Relaxed point defects in MgGeAl6P8 (Pm)

Each is one defect in a periodic cell, named by the atoms that it adds and removes. Nearby atoms may have rearranged, and its site needn't be the most stable one. Unless it was free, the lattice is the bulk crystal's, which may come from another functional.

Mg in place of one P atom (Al24Ge4Mg5P31, charge -1), loosely relaxed in r2SCAN:
64
Lattice="-6.3763 7.826 6.7062 6.3763 7.826 -6.7062 -6.3727 7.826 -6.7139" pbc="T T T"
P -0.755 15.65 -12.213
Al 0.026 13.73 -11.165
P -0.875 13.717 -9.018
Al -3.237 13.764 -9.021
Al -3.137 17.639 -8.99
Ge -0.057 11.809 -7.965
P 2.348 11.689 -7.908
P -4.009 11.758 -7.9
P -3.979 15.723 -7.91
P -3.876 19.611 -7.818
Mg -0.098 15.679 -7.706
P -0.741 11.619 -5.696
Al -3.2 11.694 -5.652
Al 3.171 11.727 -5.666
P -7.164 11.765 -5.711
Al -3.207 15.654 -5.654
Al -3.144 7.819 -5.631
Al 3.292 7.781 -5.645
P -7.163 15.703 -5.594
P -0.796 7.736 -5.515
P -7.143 19.607 -5.54
P -0.869 15.592 -5.327
P 2.392 5.841 -4.559
Al 0.179 9.661 -4.629
P 2.519 9.751 -4.562
Al -6.351 13.724 -4.591
Al 0.014 5.809 -4.508
P -3.972 5.873 -4.506
Al -6.354 9.81 -4.543
P -3.98 9.755 -4.497
Al 0.026 13.578 -4.488
P -3.961 13.66 -4.547
Al -6.397 17.624 -4.474
P -4.004 17.601 -4.519
Mg -1.368 10.915 -2.952
P -7.17 13.659 -2.375
Al -3.164 5.817 -2.283
P -0.789 5.897 -2.294
P -7.147 9.905 -2.309
P -0.767 13.308 -2.257
Al -3.158 13.604 -2.291
Al -9.53 13.725 -2.273
Al -9.565 17.604 -2.301
Al -3.168 17.57 -2.302
P -7.195 17.698 -2.279
Al -3.361 9.533 -2.152
Mg -0.227 8.364 -1.377
Ge -0.015 3.983 -1.205
P -4.029 11.628 -1.192
Ge -6.394 11.806 -1.208
P -3.779 15.585 -1.191
Mg -0.022 15.566 -1.173
P -10.254 15.662 -1.174
Mg -6.294 15.654 -1.124
P -4.006 7.62 -1.05
Ge 0.186 11.365 -0.96
P -7.164 11.708 1.03
Al -3.137 7.78 1.118
Al -9.557 11.736 1.128
Al -3.177 11.704 1.063
P -3.973 5.822 2.214
Al -6.354 9.777 2.198
P -3.978 9.759 2.171
P -7.169 9.91 4.403

Mg in place of one P atom (Al24Ge4Mg5P31, charge -3), loosely relaxed in r2SCAN:
64
Lattice="-6.3763 7.826 6.7062 6.3763 7.826 -6.7062 -6.3727 7.826 -6.7139" pbc="T T T"
P -0.849 15.652 -12.134
Al -0.016 13.648 -11.229
Al -3.041 13.697 -9.029
P -0.644 13.711 -8.957
Al -3.041 17.607 -9.029
P 2.339 11.622 -7.882
Ge -0.023 11.717 -7.917
P -3.984 11.807 -7.897
P -3.704 15.652 -7.911
P -3.984 19.497 -7.897
P -7.226 11.749 -5.67
P -0.806 11.734 -5.663
Al -3.21 11.804 -5.682
Al -3.027 15.652 -5.659
Al -3.21 19.5 -5.682
P -7.226 19.555 -5.67
Al -3.176 7.826 -5.62
Al 3.187 7.826 -5.614
Al 3.125 11.737 -5.624
P -0.65 15.652 -5.645
P -0.832 7.826 -5.468
P -7.288 15.652 -5.542
P -4.034 5.795 -4.693
P -4.034 9.857 -4.693
Al -6.397 13.706 -4.556
P -3.994 13.733 -4.552
Al -6.398 17.598 -4.556
P -3.994 17.57 -4.552
P 2.364 5.875 -4.51
Al -6.392 9.83 -4.523
P 2.364 9.777 -4.51
Al -0.014 13.704 -4.506
Al -0.044 5.875 -4.449
Al -0.044 9.777 -4.449
Al -3.555 5.804 -2.385
Al -3.555 9.848 -2.385
P -1.008 5.884 -2.281
P -7.02 9.767 -2.251
P -1.007 9.768 -2.282
P -7.212 13.622 -2.343
P -0.849 13.641 -2.325
Al -3.197 13.759 -2.305
Al -3.197 17.545 -2.305
P -7.212 17.682 -2.343
Al -9.571 13.663 -2.235
Al -9.571 17.64 -2.235
Ge -0.062 3.964 -1.229
Mg -2.522 7.826 -1.16
Ge -0.062 11.688 -1.229
Ge -6.4 11.761 -1.211
P -4.038 11.856 -1.175
P -10.237 15.652 -1.163
Mg -5.391 7.826 -1.138
Mg 0.253 7.826 -1.137
Mg -6.389 15.652 -1.115
P -3.884 15.652 -1.147
Mg -0.008 15.652 -1.081
P -7.182 11.744 1.043
Al -3.251 11.741 1.083
Al -3.438 7.826 1.237
Al -6.391 9.774 2.2
P -4.026 5.791 2.295
P -4.026 9.861 2.295
P -7.226 9.838 4.381

Mg in place of one P atom (Al24Ge4Mg5P31, charge +2, atomic moments summing to 0.4 μB), relaxed in r2SCAN:
64
Lattice="-6.3763 7.826 6.7062 6.3763 7.826 -6.7062 -6.3727 7.826 -6.7139" pbc="T T T"
P -0.777 15.662 -12.131
Al 0.041 13.663 -11.245
P -0.755 13.618 -9.025
Al -3.128 13.713 -9.02
Al -3.074 17.634 -8.995
Ge -0.003 11.75 -7.91
P 2.37 11.732 -7.875
P -3.987 11.78 -7.883
P -3.688 15.691 -7.878
P -3.954 19.552 -7.911
Mg -0.001 15.594 -7.708
Al -3.209 7.776 -5.759
P -7.144 11.823 -5.696
P -0.757 11.762 -5.681
P -7.141 19.564 -5.682
Al -3.218 19.551 -5.658
Al 3.27 7.825 -5.629
Al -3.166 11.805 -5.637
Al -3.102 15.687 -5.586
P -7.144 15.71 -5.453
P -0.842 7.84 -5.401
P -0.768 15.665 -5.347
P -3.963 5.867 -4.56
P -3.932 9.795 -4.577
Al -6.353 9.85 -4.64
Al 0.138 9.852 -4.571
Al 0.047 5.852 -4.485
P 2.416 5.884 -4.529
P 2.494 9.806 -4.521
Al -6.322 13.741 -4.497
P -3.954 13.72 -4.529
P -3.977 17.628 -4.518
Al -6.361 17.681 -4.46
Al 0.049 13.665 -4.448
Mg -1.949 8.613 -3.109
Al -3.195 5.806 -2.329
P -0.783 5.943 -2.272
Al -4.499 9.825 -2.269
P -6.968 9.978 -2.297
P -0.763 13.352 -2.273
Al -9.585 13.714 -2.316
P -7.212 13.728 -2.309
Al -3.105 13.676 -2.319
Al -9.558 17.631 -2.299
Al -3.148 17.623 -2.301
P -7.184 17.707 -2.258
Ge 0.02 4.009 -1.183
P -3.692 7.889 -1.246
Ge -0.015 11.315 -1.249
P -3.756 15.644 -1.18
P -10.301 15.674 -1.242
P -4.076 11.822 -1.129
Ge -6.422 11.949 -1.122
Mg -0.078 15.565 -1.134
Mg -6.265 15.706 -1.082
Mg 0.228 8.032 -1
Al -3.185 3.959 1.069
Al -3.103 7.881 1.1
P -7.191 11.763 1.066
Al -3.156 11.751 1.1
P -3.955 5.907 2.141
Al -6.321 9.84 2.227
P -3.96 9.816 2.171
P -7.152 9.962 4.426

Mg in place of one P atom (Al24Ge4Mg5P31, charge +4, atomic moments summing to 0.2 μB), relaxed in r2SCAN:
64
Lattice="-6.3763 7.826 6.7062 6.3763 7.826 -6.7062 -6.3727 7.826 -6.7139" pbc="T T T"
P -0.844 15.651 -12.146
Al -0.013 13.678 -11.258
Al -3.137 13.642 -9.066
Al -3.137 17.662 -9.067
P -0.762 13.543 -9.048
Ge -0.073 11.677 -7.93
P 2.291 11.665 -7.858
P -4.072 11.777 -7.906
P -3.536 15.652 -7.883
P -4.073 19.527 -7.906
Mg -0.679 15.652 -7.755
Al -3.143 7.825 -5.715
P -7.207 11.737 -5.694
P -0.838 11.725 -5.71
Al -3.248 11.789 -5.688
Al -3.248 19.514 -5.689
P -7.207 19.566 -5.696
Al 3.2 7.825 -5.623
Al 3.159 11.694 -5.634
P -7.248 15.652 -5.568
P -0.839 7.826 -5.464
Al -3.132 15.652 -5.533
P -0.804 15.651 -5.307
P -4.024 5.864 -4.656
P -4.024 9.786 -4.655
Al -0.017 5.87 -4.555
Al -6.389 9.798 -4.552
Al -0.018 9.782 -4.554
P 2.351 5.876 -4.534
P 2.351 9.774 -4.534
Al -6.409 13.644 -4.52
Al -0.03 13.627 -4.497
P -4.039 13.697 -4.536
P -4.039 17.607 -4.537
Al -6.409 17.659 -4.52
Al -3.152 5.377 -2.604
Al -3.154 10.269 -2.601
P -0.862 5.848 -2.279
P -0.862 9.802 -2.28
P -7.139 9.935 -2.343
P -0.858 13.536 -2.314
P -7.25 13.646 -2.327
Al -3.221 13.739 -2.304
Al -3.221 17.564 -2.304
P -7.25 17.656 -2.326
Al -9.623 13.675 -2.249
Al -9.623 17.628 -2.249
Ge -0.061 3.928 -1.168
Ge -0.062 11.723 -1.17
Ge -6.449 11.8 -1.223
P -4.086 11.812 -1.152
P -10.322 15.651 -1.211
P -3.867 15.651 -1.159
Mg -2.275 7.824 -1.094
Mg 0.449 7.827 -1.137
Mg -6.363 15.651 -1.105
Mg -0.094 15.652 -1.119
P -7.214 11.752 0.997
Al -3.217 11.783 1.072
Al -3.134 7.826 1.742
P -4.04 5.778 2.205
Al -6.407 9.849 2.21
P -4.041 9.874 2.205
P -7.235 9.943 4.392

Al in place of one P atom (Al25Ge4Mg4P31, charge -2), relaxed in r2SCAN:
64
Lattice="-6.3763 7.826 6.7062 6.3763 7.826 -6.7062 -6.3727 7.826 -6.7139" pbc="T T T"
P -0.806 15.656 -12.187
Al 0.019 13.706 -11.22
P -0.831 13.681 -9.055
Al -3.188 13.709 -9.024
Al -3.219 17.645 -9.012
P -4.008 11.748 -7.882
P 2.357 11.736 -7.921
Ge -0.039 11.818 -7.939
P -3.799 15.661 -7.876
P -4.001 19.615 -7.87
Mg -0.096 15.683 -7.767
Al 3.241 7.81 -5.666
P -0.766 11.671 -5.702
Al 3.164 11.739 -5.673
P -7.175 11.757 -5.714
P -7.165 19.617 -5.66
Al -3.144 7.832 -5.645
Al -3.18 11.685 -5.61
Al -3.14 15.637 -5.619
Al -3.217 19.571 -5.637
P -0.804 7.771 -5.536
P -7.204 15.641 -5.425
P -0.817 15.617 -5.378
Al 0.098 9.743 -4.602
P -4.048 9.755 -4.557
P 2.463 9.774 -4.586
P -4.001 17.607 -4.554
P -3.974 5.875 -4.532
Al 0 5.856 -4.505
P 2.381 5.863 -4.547
Al -6.401 9.809 -4.531
Al 0 13.606 -4.469
Al -6.346 13.674 -4.525
P -3.965 13.663 -4.544
Al -6.387 17.657 -4.542
Al -0.869 9.843 -2.377
P -0.796 5.797 -2.281
Al -3.185 5.889 -2.283
Al -3.308 9.723 -2.273
P -7.207 9.926 -2.306
P -7.191 13.626 -2.34
Al -9.552 13.711 -2.301
Al -3.147 13.661 -2.302
P -0.78 13.659 -2.259
Al -9.544 17.628 -2.314
Al -3.196 17.596 -2.315
P -7.178 17.753 -2.334
Ge -0.021 3.912 -1.216
P -4.057 11.717 -1.192
Ge -0.02 11.719 -1.198
Ge -6.413 11.794 -1.18
P -3.849 15.631 -1.204
P -10.208 15.679 -1.196
Mg -6.36 15.677 -1.162
P -3.983 7.764 -1.133
Mg 0.07 7.785 -1.051
P -7.189 11.728 1.045
Al -3.202 11.738 1.05
Al -3.174 7.799 1.066
P -3.991 5.839 2.18
Al -6.358 9.79 2.192
P -3.981 9.783 2.162
P -7.201 9.887 4.376
Mg -6.338 7.871 5.594

Al in place of one P atom (Al25Ge4Mg4P31, charge -1, atomic moments summing to 0.3 μB), relaxed in r2SCAN:
64
Lattice="-6.3763 7.826 6.7062 6.3763 7.826 -6.7062 -6.3727 7.826 -6.7139" pbc="T T T"
P -0.796 15.653 -12.182
Al 0.025 13.713 -11.197
Al -3.193 13.714 -9.023
P -0.829 13.661 -9.023
Al -3.204 17.653 -9.024
P 2.343 11.731 -7.913
P -4.022 11.752 -7.896
Ge -0.039 11.787 -7.946
P -3.819 15.677 -7.887
P -3.973 19.614 -7.861
Mg -0.09 15.681 -7.754
Al 3.254 7.811 -5.665
P -0.77 11.704 -5.729
Al 3.168 11.748 -5.671
P -7.169 11.764 -5.72
Al -3.149 7.835 -5.647
Al -3.195 11.706 -5.635
Al -3.152 15.651 -5.622
P -7.164 19.623 -5.629
Al -3.202 19.576 -5.627
P -0.808 7.774 -5.539
P -0.829 15.629 -5.372
P -7.206 15.667 -5.428
Al 0.11 9.744 -4.638
P -4.029 9.772 -4.553
P 2.47 9.779 -4.593
P -3.971 13.673 -4.551
P -3.973 5.878 -4.532
Al 0.011 5.854 -4.532
P 2.388 5.871 -4.547
Al -6.386 9.812 -4.542
Al 0.008 13.623 -4.484
Al -6.349 13.683 -4.529
P -3.995 17.616 -4.545
Al -6.377 17.663 -4.519
Al -0.897 9.924 -2.408
P -0.817 5.786 -2.321
Al -3.202 5.876 -2.289
Al -3.345 9.71 -2.253
P -7.197 9.912 -2.319
P -7.189 13.618 -2.343
P -0.792 13.577 -2.279
Al -9.553 13.719 -2.299
Al -3.16 13.656 -2.307
Al -9.559 17.622 -2.312
Al -3.191 17.595 -2.309
P -7.186 17.729 -2.319
Ge -0.024 3.924 -1.216
P -4.07 11.725 -1.18
Ge -6.42 11.778 -1.195
P -3.832 15.627 -1.203
P -10.226 15.675 -1.194
Mg -6.339 15.658 -1.157
P -3.977 7.749 -1.124
Ge 0.032 11.704 -1.122
Mg 0.062 7.749 -1.04
P -7.177 11.728 1.029
Al -3.178 7.805 1.077
Al -3.206 11.742 1.058
P -3.989 5.844 2.182
Al -6.353 9.796 2.195
P -3.98 9.787 2.163
P -7.188 9.888 4.391
Mg -6.36 7.823 5.58

Ge in place of one Mg atom (Al24Ge5Mg3P32, charge +2), relaxed in r2SCAN:
64
Lattice="-6.3763 7.826 6.7062 6.3763 7.826 -6.7062 -6.3727 7.826 -6.7139" pbc="T T T"
P -0.833 15.653 -12.169
Al 0.035 13.715 -11.248
Al -3.224 13.719 -9
P -0.775 13.703 -8.96
Al -3.219 17.584 -8.999
P -4.034 11.747 -7.899
P 2.363 11.726 -7.88
Ge 0.011 11.762 -7.866
P -3.878 15.652 -7.89
P -4.037 19.555 -7.901
P -7.169 11.714 -5.7
P -0.811 11.727 -5.684
Al -3.188 15.652 -5.669
P -7.17 19.589 -5.694
Al -3.232 19.561 -5.651
Al -3.125 7.825 -5.642
Al 3.194 7.826 -5.637
Al -3.231 11.741 -5.649
Al 3.169 11.733 -5.629
P -0.773 15.654 -5.598
P -0.796 7.822 -5.444
P -7.23 15.65 -5.423
P -3.982 5.871 -4.551
P -3.973 13.699 -4.551
P -3.973 17.604 -4.55
Al 0.015 5.859 -4.492
P 2.399 5.86 -4.527
Al -6.343 9.765 -4.541
P -3.983 9.779 -4.549
Al 0.014 9.788 -4.496
P 2.397 9.791 -4.524
Al 0.025 13.642 -4.536
Al -6.355 13.661 -4.541
Al -6.355 17.639 -4.542
Al -3.218 5.829 -2.321
P -0.845 5.782 -2.287
Al -3.213 9.825 -2.322
P -0.84 9.874 -2.289
P -7.195 13.509 -2.342
P -0.826 13.636 -2.336
Al -9.568 13.679 -2.302
Al -3.207 13.725 -2.301
Al -9.567 17.623 -2.303
Al -3.207 17.577 -2.301
P -7.195 17.797 -2.344
P -7.146 9.769 -2.249
Ge -0.043 3.891 -1.222
P -3.975 7.828 -1.173
Ge -6.366 11.717 -1.162
P -4.015 11.751 -1.174
Ge -0.045 11.763 -1.216
P -10.177 15.652 -1.19
P -3.903 15.651 -1.172
Ge -6.348 7.821 -1.113
Mg -0.006 7.827 -1.066
Mg -6.427 15.653 -1.14
P -7.188 11.751 1.02
Al -3.192 7.826 1.129
Al -3.207 11.743 1.076
P -3.991 5.853 2.171
Al -6.351 9.839 2.174
P -3.992 9.798 2.171
P -7.202 9.839 4.373
Mg -6.318 7.824 5.611

Al in place of one Mg atom (Al61Ge10Mg9P80, charge +1), relaxed in r2SCAN:
160
Lattice="0 15.652 0 12.7472 7.826 6.7178 6.3781 7.826 -13.4163" pbc="T T T"
Al 6.392 9.782 -11.223
P 8.762 9.788 -11.249
Al 6.39 13.666 -11.22
P 8.76 13.689 -11.243
Al 6.389 17.638 -11.22
P 8.76 17.615 -11.243
Al 6.392 21.522 -11.223
P 8.761 21.515 -11.249
P 5.591 9.785 -8.962
Al 9.537 9.796 -9.01
P 5.555 13.539 -9.02
P 11.934 13.593 -9.012
Al 9.557 13.706 -9.006
Al 9.556 17.596 -9.006
P 11.932 17.712 -9.012
P 5.552 17.766 -9.02
P 11.915 21.446 -9.01
P 5.592 21.521 -8.962
Al 9.538 21.506 -9.011
P 11.913 25.513 -9.01
Ge 6.361 11.709 -7.879
P 8.729 11.742 -7.877
Ge 12.707 11.73 -7.906
P 8.879 15.651 -7.88
P 15.265 15.65 -7.875
Ge 6.359 19.594 -7.88
P 8.728 19.561 -7.877
Ge 12.707 19.575 -7.906
P 15.086 19.569 -7.88
P 8.795 23.476 -7.874
P 15.292 23.476 -7.874
P 15.086 27.386 -7.88
Al 6.41 7.826 -7.818
Mg 6.361 15.652 -7.826
Mg 12.756 15.652 -7.801
Mg 12.795 23.479 -7.806
Al 3.205 7.826 -5.654
P 5.567 11.742 -5.677
P 11.948 11.741 -5.68
P 5.566 19.564 -5.677
P 11.948 19.565 -5.681
P 18.315 19.556 -5.664
P 18.314 27.403 -5.665
Al 3.146 3.912 -5.634
P 5.597 7.827 -5.581
Al 3.147 11.739 -5.634
Al 9.538 11.744 -5.623
Al 3.211 15.652 -5.632
Al 9.592 15.652 -5.631
Al 15.956 15.651 -5.629
Al 9.538 19.559 -5.623
Al 15.896 19.572 -5.63
Al 9.565 23.477 -5.603
Al 15.963 23.478 -5.619
Al 15.896 27.383 -5.629
P 5.551 15.653 -5.451
P 11.904 23.478 -5.464
P 11.933 15.652 -5.435
P 18.298 15.653 -5.437
P 18.299 23.479 -5.396
Al 6.391 5.843 -4.527
P 2.398 5.873 -4.537
P 2.399 9.778 -4.537
Al 6.39 9.809 -4.526
P 8.76 9.793 -4.524
P 2.385 13.689 -4.536
Al 6.389 13.688 -4.511
P 8.763 13.692 -4.533
Al 12.764 13.679 -4.504
P 15.147 13.688 -4.523
P 2.384 17.613 -4.536
Al 6.388 17.616 -4.51
P 8.762 17.611 -4.532
Al 12.764 17.625 -4.504
P 15.148 17.615 -4.524
P 8.76 21.51 -4.524
Al 12.746 21.508 -4.512
P 15.123 21.52 -4.531
Al 12.745 25.447 -4.511
P 15.122 25.435 -4.531
P 5.555 5.801 -2.322
Al 3.174 5.877 -2.29
Al 3.172 9.773 -2.288
Al 9.564 9.777 -2.28
P 5.554 9.853 -2.32
P 11.943 9.875 -2.297
P 5.56 13.594 -2.309
P 11.936 13.601 -2.301
Al 3.179 13.693 -2.296
Al 9.556 13.697 -2.291
Al 15.917 13.713 -2.279
Al 3.178 17.609 -2.296
Al 9.554 17.604 -2.29
Al 15.916 17.589 -2.279
P 5.558 17.713 -2.308
P 11.934 17.705 -2.302
P 11.944 21.431 -2.297
Al 9.565 21.525 -2.28
Al 15.921 21.515 -2.293
Al 15.919 25.439 -2.293
P 2.342 3.915 -1.18
P 2.509 7.824 -1.164
P 8.894 7.825 -1.167
P 2.342 11.736 -1.18
Ge 6.345 11.728 -1.215
P 8.721 11.736 -1.18
Ge 12.716 11.743 -1.194
P 15.1 11.745 -1.171
P 8.896 15.65 -1.168
P 2.519 15.65 -1.178
P 15.235 15.651 -1.166
Ge 6.345 19.578 -1.215
P 8.72 19.566 -1.18
Ge 12.716 19.562 -1.195
P 15.1 19.557 -1.171
P 15.285 23.476 -1.172
Mg 6.388 7.826 -1.07
Mg 6.385 15.653 -1.094
Mg 12.719 15.653 -1.07
Mg 12.77 23.478 -1.077
P 5.566 3.921 1.011
P 5.566 11.733 1.011
P 11.942 11.741 1.03
P 11.942 19.564 1.028
Al 3.154 3.921 1.066
Al 3.212 7.826 1.082
Al 9.588 7.826 1.084
Al 3.154 11.731 1.066
Al 9.522 11.74 1.078
Al 3.215 15.652 1.069
Al 9.579 15.652 1.088
Al 9.522 19.564 1.077
P 5.549 7.826 1.286
P 5.548 15.653 1.27
P 11.919 15.652 1.303
P 11.926 23.478 1.282
Al 6.385 5.848 2.198
Al 6.384 9.804 2.199
P 8.759 9.787 2.177
Al 12.753 9.802 2.205
Al 6.376 13.676 2.194
P 8.753 13.689 2.181
Al 12.76 13.675 2.212
Al 6.375 17.628 2.194
P 8.752 17.615 2.181
Al 12.76 17.628 2.212
P 8.759 21.516 2.176
Al 12.755 21.501 2.205
Al 9.543 9.781 4.42
P 11.922 9.877 4.41
P 11.939 13.598 4.424
Al 9.558 13.693 4.417
Al 9.556 17.609 4.418
P 11.936 17.708 4.424
P 11.924 21.43 4.41
Al 9.544 21.521 4.419
Ge 12.712 11.727 5.52
Ge 12.713 19.578 5.519
Mg 12.746 15.653 5.646
Mg 12.757 23.479 5.611

Ge in place of one Al atom (Al59Ge11Mg10P80, charge +1), relaxed in r2SCAN:
160
Lattice="0 15.652 0 12.7472 7.826 6.7178 6.3781 7.826 -13.4163" pbc="T T T"
Al 6.358 9.797 -11.227
P 8.768 9.768 -11.248
Al 6.382 13.678 -11.217
P 8.76 13.678 -11.239
Al 6.38 17.626 -11.216
P 8.759 17.626 -11.239
Al 6.359 21.507 -11.228
P 8.768 21.535 -11.248
Al 9.569 9.766 -8.975
P 5.566 9.878 -9.015
P 5.558 13.605 -9.013
P 11.936 13.6 -9.01
Al 9.559 13.697 -8.999
Al 9.558 17.606 -8.999
P 5.556 17.702 -9.012
P 11.935 17.706 -9.009
P 5.567 21.429 -9.016
P 11.939 21.433 -9.004
Al 9.57 21.537 -8.975
P 11.938 25.525 -9.004
Ge 6.34 11.744 -7.915
P 8.719 11.733 -7.897
Ge 12.722 11.744 -7.905
P 8.893 15.651 -7.885
P 15.272 15.651 -7.877
Ge 6.34 19.562 -7.915
P 8.718 19.57 -7.897
Ge 12.722 19.561 -7.903
P 15.098 19.567 -7.886
P 8.883 23.477 -7.869
P 15.273 23.477 -7.873
P 15.097 27.388 -7.886
Mg 6.37 7.827 -7.789
Mg 6.383 15.653 -7.797
Mg 12.759 15.653 -7.793
Mg 12.771 23.478 -7.779
P 5.569 11.741 -5.692
P 11.946 11.739 -5.687
P 5.569 19.566 -5.692
P 11.946 19.567 -5.687
P 18.32 19.568 -5.68
P 18.32 27.39 -5.68
Al 3.152 3.911 -5.63
Al 3.213 7.826 -5.631
Al 3.152 11.741 -5.63
Al 9.531 11.735 -5.638
Al 3.215 15.652 -5.631
Al 9.59 15.652 -5.634
Al 15.946 15.652 -5.622
Al 9.531 19.569 -5.638
Al 15.897 19.566 -5.629
Al 9.59 23.478 -5.616
Al 15.964 23.478 -5.62
Al 15.898 27.389 -5.629
P 5.55 7.827 -5.426
P 5.551 15.653 -5.432
P 11.928 15.653 -5.431
P 18.294 15.653 -5.432
P 11.926 23.479 -5.426
P 18.304 23.479 -5.427
Al 6.384 5.849 -4.512
P 2.383 5.864 -4.535
P 2.383 9.788 -4.534
Al 6.383 9.804 -4.512
P 8.758 9.789 -4.534
P 2.383 13.7 -4.519
Al 6.387 13.675 -4.521
P 8.761 13.688 -4.542
Al 12.757 13.676 -4.507
P 15.134 13.687 -4.527
P 2.381 17.603 -4.521
Al 6.386 17.629 -4.52
P 8.76 17.615 -4.542
Al 12.756 17.628 -4.507
P 15.134 17.616 -4.527
P 8.759 21.515 -4.535
Al 12.76 21.502 -4.506
P 15.136 21.516 -4.529
P 15.136 25.44 -4.528
Al 12.759 25.455 -4.505
P 5.562 5.777 -2.305
Al 3.184 5.88 -2.3
Al 3.182 9.771 -2.299
Al 9.557 9.778 -2.294
P 5.56 9.877 -2.304
P 11.936 9.877 -2.3
P 5.564 13.598 -2.308
P 11.937 13.602 -2.301
Al 3.195 13.67 -2.289
Al 9.559 13.692 -2.301
Al 15.928 13.695 -2.285
Al 3.192 17.632 -2.289
Al 9.557 17.61 -2.3
Al 15.927 17.607 -2.285
P 5.561 17.709 -2.307
P 11.935 17.704 -2.301
P 11.938 21.428 -2.3
Al 9.559 21.524 -2.295
Al 15.925 21.525 -2.286
Al 15.923 25.428 -2.284
P 2.339 3.92 -1.184
P 2.511 7.825 -1.172
P 8.893 7.824 -1.174
P 2.338 11.731 -1.183
Ge 6.349 11.735 -1.207
P 8.721 11.738 -1.18
Ge 12.715 11.739 -1.199
P 15.094 11.735 -1.165
P 8.899 15.65 -1.177
P 15.273 15.651 -1.164
Ge 6.349 19.571 -1.206
P 8.721 19.565 -1.18
Ge 12.716 19.566 -1.198
P 15.094 19.567 -1.165
P 15.265 23.476 -1.159
Mg 6.386 7.827 -1.087
P 2.504 15.651 -1.143
Mg 6.404 15.653 -1.135
Mg 12.762 15.653 -1.087
Mg 12.757 23.479 -1.084
Al 3.164 3.926 1.049
P 5.568 3.923 1.016
Al 3.164 11.726 1.049
P 5.569 11.731 1.016
P 11.938 11.742 1.024
P 11.938 19.564 1.025
Al 3.209 7.827 1.076
Al 9.585 7.826 1.075
Al 9.521 11.741 1.072
Ge 3.218 15.652 1.084
Al 9.591 15.652 1.072
Al 9.521 19.563 1.072
P 5.543 15.653 1.249
P 5.546 7.827 1.277
P 11.925 15.653 1.278
P 11.922 23.478 1.279
Al 6.385 5.858 2.204
Al 6.385 9.794 2.205
P 8.759 9.789 2.174
Al 12.749 9.802 2.198
Al 6.369 13.649 2.209
P 8.742 13.7 2.168
Al 12.755 13.675 2.201
P 8.741 17.603 2.168
Al 12.755 17.629 2.201
Al 6.368 17.656 2.209
P 8.759 21.515 2.174
Al 12.751 21.502 2.198
Al 9.549 9.78 4.416
P 11.932 9.882 4.405
P 11.926 13.601 4.405
Al 9.545 13.701 4.414
Al 9.544 17.601 4.414
P 11.925 17.706 4.406
P 11.934 21.425 4.405
Al 9.55 21.523 4.415
Ge 12.705 11.742 5.511
Ge 12.705 19.564 5.511
Mg 12.748 15.653 5.622
Mg 12.709 23.479 5.623
